Relaxed surfaces of Sb2Te2Se (R-3m)

Miller indices refer to the conventional cell with roughly a = 4.2 Å, c = 29.9 Å. A slab's termination, or an adsorbate's site, needn't be the most stable one. Unless it was free, the lattice is the bulk crystal's, which may come from another functional.

A (0001) slab (6 Sb, 3 Se and 6 Te atoms), relaxed in r2SCAN+rVV10 with the first 5 atoms held:
15
Lattice="4.202 0 0 -2.101 3.6391 0 0 0 41.7813" pbc="T T F"
Te 0 2.426 17.376
Sb 0 0 19.103
Se 2.101 1.213 20.891
Sb 0 2.426 22.679
Te 0 0 24.406
Te 0 0 7.188
Sb 2.101 1.213 8.909
Se 0 2.426 10.696
Sb 0 0 12.472
Te 2.101 1.213 14.206
Te 2.101 1.213 27.575
Sb 0 2.426 29.31
Se 0 0 31.085
Sb 2.101 1.213 32.873
Te 0 2.426 34.594
